Relaxed structures from a DFT study of CHCHO adsorbed on Mo(110)

They can include metastable forms and reference structures, such as a clean host or a free molecule. Learned potentials proposed many of the starting structures, and made any amorphous part.

A slab (C2H2Mo64O), relaxed in rev-vdW-DF2 with the first 32 atoms held:
69
Lattice="10.9074 0 0 -3.6358 10.2836 0 0 0 22.5" pbc="T T F"
Mo 0 0 6
Mo 2.727 0 6
Mo 5.454 0 6
Mo 8.181 0 6
Mo -0.909 2.571 6
Mo 1.818 2.571 6
Mo 4.545 2.571 6
Mo 7.272 2.571 6
Mo -1.818 5.142 6
Mo 0.909 5.142 6
Mo 3.636 5.142 6
Mo 6.363 5.142 6
Mo -2.727 7.713 6
Mo 0 7.713 6
Mo 2.727 7.713 6
Mo 5.454 7.713 6
Mo 0.909 1.285 8.226
Mo 3.636 1.285 8.226
Mo 6.363 1.285 8.226
Mo 9.089 1.285 8.226
Mo 0 3.856 8.226
Mo 2.727 3.856 8.226
Mo 5.454 3.856 8.226
Mo 8.181 3.856 8.226
Mo -0.909 6.427 8.226
Mo 1.818 6.427 8.226
Mo 4.545 6.427 8.226
Mo 7.272 6.427 8.226
Mo -1.818 8.998 8.226
Mo 0.909 8.998 8.226
Mo 3.636 8.998 8.226
Mo 6.363 8.998 8.226
Mo 0.021 0.019 10.43
Mo 5.449 0.001 10.447
Mo 7.275 2.565 10.446
Mo 2.734 0.002 10.464
Mo 1.819 2.57 10.464
Mo 4.548 2.573 10.473
Mo 9.996 2.571 10.46
Mo 0.908 5.139 10.462
Mo 3.626 5.133 10.453
Mo 9.081 5.146 10.465
Mo 6.353 5.155 10.493
Mo -2.713 7.725 10.451
Mo 0.004 7.709 10.454
Mo 2.734 7.704 10.479
Mo 5.467 7.701 10.495
Mo 4.559 10.276 10.467
Mo 0.893 1.252 12.585
Mo 3.621 1.281 12.597
Mo 6.372 1.254 12.599
Mo 9.07 1.293 12.594
Mo 0.012 3.84 12.6
Mo 5.449 3.803 12.565
Mo 8.2 3.802 12.599
Mo 2.719 3.856 12.603
Mo -0.939 6.424 12.601
Mo 1.82 6.412 12.608
Mo -1.784 8.979 12.595
Mo 0.892 8.98 12.604
Mo 3.575 9.02 12.623
Mo 6.381 8.975 12.642
Mo 4.469 6.418 12.712
Mo 7.331 6.38 12.709
C 4.899 8.248 14.132
O 6.04 6.152 14.288
C 6.1 7.542 14.527
H 4.398 8.833 14.932
H 6.65 7.788 15.444

A slab (C2H2Mo64O), relaxed in rev-vdW-DF2 with the first 32 atoms held:
69
Lattice="10.9074 0 0 -3.6358 10.2836 0 0 0 22.5" pbc="T T F"
Mo 0 0 6
Mo 2.727 0 6
Mo 5.454 0 6
Mo 8.181 0 6
Mo -0.909 2.571 6
Mo 1.818 2.571 6
Mo 4.545 2.571 6
Mo 7.272 2.571 6
Mo -1.818 5.142 6
Mo 0.909 5.142 6
Mo 3.636 5.142 6
Mo 6.363 5.142 6
Mo -2.727 7.713 6
Mo 0 7.713 6
Mo 2.727 7.713 6
Mo 5.454 7.713 6
Mo 0.909 1.285 8.226
Mo 3.636 1.285 8.226
Mo 6.363 1.285 8.226
Mo 9.089 1.285 8.226
Mo 0 3.856 8.226
Mo 2.727 3.856 8.226
Mo 5.454 3.856 8.226
Mo 8.181 3.856 8.226
Mo -0.909 6.427 8.226
Mo 1.818 6.427 8.226
Mo 4.545 6.427 8.226
Mo 7.272 6.427 8.226
Mo -1.818 8.998 8.226
Mo 0.909 8.998 8.226
Mo 3.636 8.998 8.226
Mo 6.363 8.998 8.226
Mo 3.645 5.157 10.449
Mo -0.003 7.708 10.45
Mo 2.729 7.718 10.45
Mo -0.914 10.271 10.447
Mo 7.271 10.263 10.446
Mo 5.453 0 10.457
Mo 8.187 0.004 10.458
Mo -0.889 2.564 10.486
Mo 1.826 2.552 10.49
Mo 4.542 2.583 10.492
Mo 7.272 2.577 10.469
Mo 0.897 5.144 10.457
Mo 6.373 5.138 10.462
Mo 9.087 5.136 10.455
Mo 5.458 7.717 10.465
Mo 8.18 7.704 10.468
Mo 6.438 1.235 12.603
Mo 9.106 1.285 12.599
Mo 8.165 3.832 12.604
Mo -0.04 3.917 12.643
Mo 2.705 4.03 12.631
Mo -0.887 6.392 12.601
Mo 4.559 6.445 12.578
Mo 7.266 6.4 12.598
Mo 1.817 6.468 12.602
Mo -1.819 9.002 12.586
Mo 0.913 9.01 12.602
Mo 3.647 8.996 12.608
Mo 6.393 9.023 12.593
Mo 3.706 1.206 12.687
Mo 0.971 1.294 12.674
Mo 5.394 3.789 12.675
O 1.329 2.852 14.043
C 3.843 2.905 14.125
C 2.618 2.181 14.429
H 4.543 3.06 14.967
H 2.463 1.716 15.408

A slab (C2H2Mo64O), relaxed in rev-vdW-DF2 with the first 32 atoms held:
69
Lattice="10.9074 0 0 -3.6358 10.2836 0 0 0 22.5" pbc="T T F"
Mo 0 0 6
Mo 2.727 0 6
Mo 5.454 0 6
Mo 8.181 0 6
Mo -0.909 2.571 6
Mo 1.818 2.571 6
Mo 4.545 2.571 6
Mo 7.272 2.571 6
Mo -1.818 5.142 6
Mo 0.909 5.142 6
Mo 3.636 5.142 6
Mo 6.363 5.142 6
Mo -2.727 7.713 6
Mo 0 7.713 6
Mo 2.727 7.713 6
Mo 5.454 7.713 6
Mo 0.909 1.285 8.226
Mo 3.636 1.285 8.226
Mo 6.363 1.285 8.226
Mo 9.089 1.285 8.226
Mo 0 3.856 8.226
Mo 2.727 3.856 8.226
Mo 5.454 3.856 8.226
Mo 8.181 3.856 8.226
Mo -0.909 6.427 8.226
Mo 1.818 6.427 8.226
Mo 4.545 6.427 8.226
Mo 7.272 6.427 8.226
Mo -1.818 8.998 8.226
Mo 0.909 8.998 8.226
Mo 3.636 8.998 8.226
Mo 6.363 8.998 8.226
Mo 1.797 2.559 10.445
Mo 5.478 7.734 10.426
Mo 1.818 10.282 10.446
Mo 0.001 0.002 10.461
Mo 2.725 0 10.466
Mo 8.177 0 10.468
Mo 4.532 2.585 10.476
Mo 7.261 2.578 10.457
Mo 9.991 2.57 10.464
Mo 0.909 5.139 10.473
Mo 3.628 5.141 10.495
Mo 6.362 5.147 10.468
Mo 9.087 5.138 10.461
Mo -2.722 7.712 10.461
Mo 0.007 7.7 10.458
Mo 2.738 7.707 10.467
Mo 3.625 1.235 12.568
Mo 0.888 1.289 12.604
Mo 6.329 1.294 12.596
Mo 9.096 1.279 12.594
Mo 2.659 3.829 12.646
Mo 0.012 3.851 12.606
Mo 8.144 3.864 12.595
Mo -0.917 6.412 12.599
Mo 7.296 6.428 12.611
Mo 4.604 6.495 12.599
Mo -1.829 9.003 12.6
Mo 0.932 8.959 12.587
Mo 3.627 9.036 12.589
Mo 6.39 8.995 12.589
Mo 5.469 3.794 12.68
Mo 1.809 6.435 12.717
O 4.081 4.057 14.259
C 3.15 6.282 14.384
C 4.133 5.357 14.731
H 3.085 7.138 15.076
H 4.832 5.474 15.568

A slab (C2H2Mo64O), relaxed in rev-vdW-DF2 with the first 32 atoms held:
69
Lattice="10.9074 0 0 -3.6358 10.2836 0 0 0 22.5" pbc="T T F"
Mo 0 0 6
Mo 2.727 0 6
Mo 5.454 0 6
Mo 8.181 0 6
Mo -0.909 2.571 6
Mo 1.818 2.571 6
Mo 4.545 2.571 6
Mo 7.272 2.571 6
Mo -1.818 5.142 6
Mo 0.909 5.142 6
Mo 3.636 5.142 6
Mo 6.363 5.142 6
Mo -2.727 7.713 6
Mo 0 7.713 6
Mo 2.727 7.713 6
Mo 5.454 7.713 6
Mo 0.909 1.285 8.226
Mo 3.636 1.285 8.226
Mo 6.363 1.285 8.226
Mo 9.089 1.285 8.226
Mo 0 3.856 8.226
Mo 2.727 3.856 8.226
Mo 5.454 3.856 8.226
Mo 8.181 3.856 8.226
Mo -0.909 6.427 8.226
Mo 1.818 6.427 8.226
Mo 4.545 6.427 8.226
Mo 7.272 6.427 8.226
Mo -1.818 8.998 8.226
Mo 0.909 8.998 8.226
Mo 3.636 8.998 8.226
Mo 6.363 8.998 8.226
Mo 1.823 2.57 10.443
Mo 2.728 7.696 10.446
Mo -0.911 10.282 10.447
Mo 1.812 10.263 10.439
Mo -0.906 2.577 10.461
Mo 4.541 2.578 10.453
Mo 7.285 2.572 10.509
Mo 0.911 5.144 10.47
Mo 3.643 5.141 10.458
Mo 6.365 5.142 10.46
Mo 9.08 5.149 10.464
Mo -0.006 7.708 10.466
Mo 5.453 7.714 10.469
Mo 8.176 7.714 10.459
Mo -3.634 10.281 10.458
Mo 4.535 10.282 10.489
Mo 0.917 1.286 12.607
Mo 3.639 1.295 12.601
Mo 0.044 3.872 12.561
Mo 2.74 3.858 12.6
Mo 5.408 3.902 12.633
Mo -0.918 6.428 12.595
Mo 4.55 6.446 12.602
Mo 7.292 6.395 12.616
Mo 1.839 6.456 12.592
Mo -1.813 9 12.606
Mo 0.899 8.989 12.569
Mo 3.672 9.03 12.649
Mo 6.426 8.983 12.606
Mo 6.228 1.344 12.657
Mo 9.245 1.266 12.698
Mo 8.09 3.865 12.681
C 7.644 0.333 14.074
O 8.513 2.528 14.272
C 7.438 1.668 14.58
H 3.774 9.778 14.783
H 6.947 1.888 15.536

A slab (C2H2Mo64O), relaxed in rev-vdW-DF2 with the first 32 atoms held:
69
Lattice="10.9074 0 0 -3.6358 10.2836 0 0 0 22.5" pbc="T T F"
Mo 0 0 6
Mo 2.727 0 6
Mo 5.454 0 6
Mo 8.181 0 6
Mo -0.909 2.571 6
Mo 1.818 2.571 6
Mo 4.545 2.571 6
Mo 7.272 2.571 6
Mo -1.818 5.142 6
Mo 0.909 5.142 6
Mo 3.636 5.142 6
Mo 6.363 5.142 6
Mo -2.727 7.713 6
Mo 0 7.713 6
Mo 2.727 7.713 6
Mo 5.454 7.713 6
Mo 0.909 1.285 8.226
Mo 3.636 1.285 8.226
Mo 6.363 1.285 8.226
Mo 9.089 1.285 8.226
Mo 0 3.856 8.226
Mo 2.727 3.856 8.226
Mo 5.454 3.856 8.226
Mo 8.181 3.856 8.226
Mo -0.909 6.427 8.226
Mo 1.818 6.427 8.226
Mo 4.545 6.427 8.226
Mo 7.272 6.427 8.226
Mo -1.818 8.998 8.226
Mo 0.909 8.998 8.226
Mo 3.636 8.998 8.226
Mo 6.363 8.998 8.226
Mo 5.468 0.013 10.441
Mo 10.905 0.002 10.447
Mo 9.081 5.109 10.428
Mo 5.458 7.713 10.446
Mo 1.817 2.569 10.463
Mo 4.542 2.568 10.464
Mo 7.268 2.564 10.465
Mo 9.997 2.567 10.461
Mo 0.903 5.14 10.477
Mo 3.628 5.141 10.456
Mo 6.363 5.141 10.458
Mo -2.718 7.698 10.468
Mo 0.007 7.702 10.479
Mo 2.711 7.717 10.485
Mo -0.896 10.273 10.476
Mo 4.545 10.281 10.471
Mo 0.907 1.3 12.603
Mo 3.653 1.269 12.604
Mo 6.349 1.3 12.6
Mo 9.099 1.293 12.593
Mo 0 3.874 12.616
Mo 2.716 3.876 12.607
Mo 5.46 3.851 12.601
Mo 8.203 3.866 12.591
Mo -0.907 6.421 12.644
Mo 4.576 6.413 12.591
Mo 7.263 6.427 12.592
Mo -1.912 9.046 12.61
Mo 3.674 9.024 12.571
Mo 6.366 8.989 12.607
Mo 1.914 6.379 12.691
Mo 0.885 9.004 12.695
C -0.644 7.949 14.166
O 1.718 7.707 14.363
H -1.488 8.489 14.694
C 0.573 8.252 14.82
H 0.668 8.869 15.721
